Relaxed point defects in LaMgPd2Al (P4/nmm)

Each is one defect in a periodic cell, named by the atoms that it adds and removes. Nearby atoms may have rearranged, and its site needn't be the most stable one. Unless it was free, the lattice is the bulk crystal's, which may come from another functional.

One interstitial N atom (Al10La10Mg10NPd20), relaxed in r2SCAN with the lattice free:
51
Lattice="8.6981 -4.3491 0 4.3491 8.6981 0 0 0 10.9938" pbc="T T T"
Mg 7.642 -3.255 0.036
Mg 5.447 -1.076 0.036
Mg 7.629 1.086 0.011
Mg 9.811 3.247 0.036
Mg 7.616 5.427 0.036
Mg 5.454 7.609 0.011
Pd 7.723 -1.072 1.665
Pd 3.263 -0.994 1.665
Pd 7.535 3.244 1.665
Pd 11.995 3.166 1.665
Pd 3.28 3.26 1.797
La 1.124 1.117 2.924
La 5.424 1.105 2.924
La 9.834 1.067 2.924
La 5.436 5.404 2.924
La 9.804 5.435 2.891
Al 3.279 -1.107 4.218
Al 7.611 -1.088 4.218
Al 7.647 3.259 4.218
Al 11.979 3.279 4.218
Al 3.28 3.26 4.311
Pd 7.612 -3.256 5.472
Pd 5.447 -1.106 5.472
Pd 9.773 -1.079 5.492
Pd 3.27 1.055 5.492
Pd 7.629 1.086 5.461
Pd 5.485 3.251 5.492
Pd 9.811 3.277 5.472
Pd 7.646 5.427 5.472
Pd 3.29 5.466 5.492
Pd 5.454 7.609 5.461
Al 1.094 1.084 6.702
Al 5.456 1.074 6.702
Al 9.802 1.097 6.702
Al 5.466 5.436 6.702
Al 9.804 5.435 6.75
La 3.295 -1.114 8.068
La 7.604 -1.104 8.068
La 7.654 3.275 8.068
La 11.963 3.285 8.068
La 3.28 3.26 8.155
Pd 0.999 0.987 9.228
Pd 5.553 0.979 9.228
Pd 9.705 1.192 9.228
Pd 5.561 5.534 9.228
Pd 9.804 5.435 9.335
N 3.28 3.26 10.571
Mg 9.869 -1.083 10.865
Mg 3.274 1.151 10.865
Mg 5.389 3.254 10.865
Mg 3.286 5.369 10.865
